Relaxed crystal structures

SrPdO3 (Pnma), relaxed in r2SCAN+rVV10:
{"group": "Pnma", "cell": {"a": 5.566, "b": 7.884, "c": 5.574}, "sites": [["Sr", "4c", 0.0442, 0.25, 0.9919], ["Pd", "4b", 0, 0, 0.5], ["O", "4c", 0.4926, 0.25, 0.078], ["O", "8d", 0.2946, 0.0391, 0.7048]]}

ZnPdO3 (R-3), relaxed in r2SCAN+rVV10:
{"group": "R-3", "cell": {"a": 5.142, "c": 13.734}, "sites": [["Zn", "6c", 0, 0, 0.3671], ["Pd", "6c", 0, 0, 0.1589], ["O", "18f", 0.3118, 0.0143, 0.2484]]}

MgPdO3 (R-3), relaxed in r2SCAN+rVV10:
{"group": "R-3", "cell": {"a": 5.124, "c": 13.764}, "sites": [["Mg", "6c", 0, 0, 0.3594], ["Pd", "6c", 0, 0, 0.1582], ["O", "18f", 0.3088, 0.0111, 0.2483]]}

CdPdO3 (R-3), relaxed in r2SCAN+rVV10:
{"group": "R-3", "cell": {"a": 5.31, "c": 14.809}, "sites": [["Cd", "6c", 0, 0, 0.3657], ["Pd", "6c", 0, 0, 0.1609], ["O", "18f", 0.3173, 0.0332, 0.2418]]}

CdPdO3 (Cmcm), relaxed in r2SCAN+rVV10:
{"group": "Cmcm", "cell": {"a": 3.043, "b": 9.906, "c": 7.289}, "sites": [["Cd", "4c", 0, 0.2527, 0.25], ["Pd", "4a", 0, 0, 0], ["O", "4c", 0, 0.9204, 0.25], ["O", "8f", 0, 0.6303, 0.0476]]}

ZnPdO3 (R3c), relaxed in r2SCAN+rVV10:
{"group": "R3c", "cell": {"a": 5.161, "c": 13.434}, "sites": [["Zn", "6a", 0, 0, 0.293], ["Pd", "6a", 0, 0, 0.0074], ["O", "18b", 0.0398, 0.361, 0.0773]]}

CaPdO3 (Cmcm), relaxed in r2SCAN+rVV10:
{"group": "Cmcm", "cell": {"a": 3.086, "b": 9.777, "c": 7.349}, "sites": [["Ca", "4c", 0, 0.2509, 0.25], ["Pd", "4a", 0, 0, 0], ["O", "4c", 0, 0.9215, 0.25], ["O", "8f", 0, 0.6302, 0.0474]]}

BaPdO3 (P63/mmc), relaxed in r2SCAN+rVV10:
{"group": "P6_3/mmc", "cell": {"a": 5.739, "c": 9.727}, "sites": [["Ba", "2a", 0, 0, 0], ["Ba", "2c", "1/3", "2/3", 0.25], ["Pd", "4f", "1/3", "2/3", 0.6148], ["O", "6g", 0.5, 0, 0], ["O", "6h", 0.1822, 0.3644, 0.75]]}

ZnPdO3 (C2/m), relaxed in r2SCAN+rVV10:
{"group": "I2/m", "cell": {"a": 5.786, "b": 6.046, "c": 25.311, "beta": 87}, "sites": [["Zn", "2a", 0, 0, 0], ["Zn", "2d", 0.5, 0, 0], ["Zn", "4i", 0.2691, 0.5, 0.0346], ["Zn", "4i", 0.2229, 0, 0.1325], ["Zn", "4i", 0.7841, 0, 0.2027], ["Pd", "8j", 0.7362, 0.2516, 0.0862], ["Pd", "4i", -0.0086, 0.5, 0.1679], ["Pd", "4e", 0.25, 0.25, 0.25], ["O", "8j", 0.7475, 0.235, 0.0067], ["O", "4i", 0.9681, 0, 0.084], ["O", "4i", 0.5115, 0, 0.0857], ["O", "4i", 0.5112, 0.5, 0.0852], ["O", "4i", 0.9738, 0.5, 0.0882], ["O", "8j", 0.7462, 0.2686, 0.1644], ["O", "8j", 0.2338, 0.2687, 0.1717], ["O", "4i", 0.4751, 0.5, 0.2486], ["O", "4i", 0.0167, 0.5, 0.2477]]}

ZnPdO3 (P-31c), relaxed in r2SCAN+rVV10:
{"group": "P-31c", "cell": {"a": 5.135, "c": 9.234}, "sites": [["Zn", "4f", "1/3", "2/3", 0.5575], ["Pd", "2a", 0, 0, 0.25], ["Pd", "2c", "1/3", "2/3", 0.25], ["O", "12i", 0.3104, 0.9709, 0.3728]]}

MgPdO3 (P-31c), relaxed in r2SCAN+rVV10:
{"group": "P-31c", "cell": {"a": 5.098, "c": 9.331}, "sites": [["Mg", "4f", "1/3", "2/3", 0.5424], ["Pd", "2a", 0, 0, 0.25], ["Pd", "2c", "1/3", "2/3", 0.25], ["O", "12i", 0.3129, 0.9717, 0.3727]]}
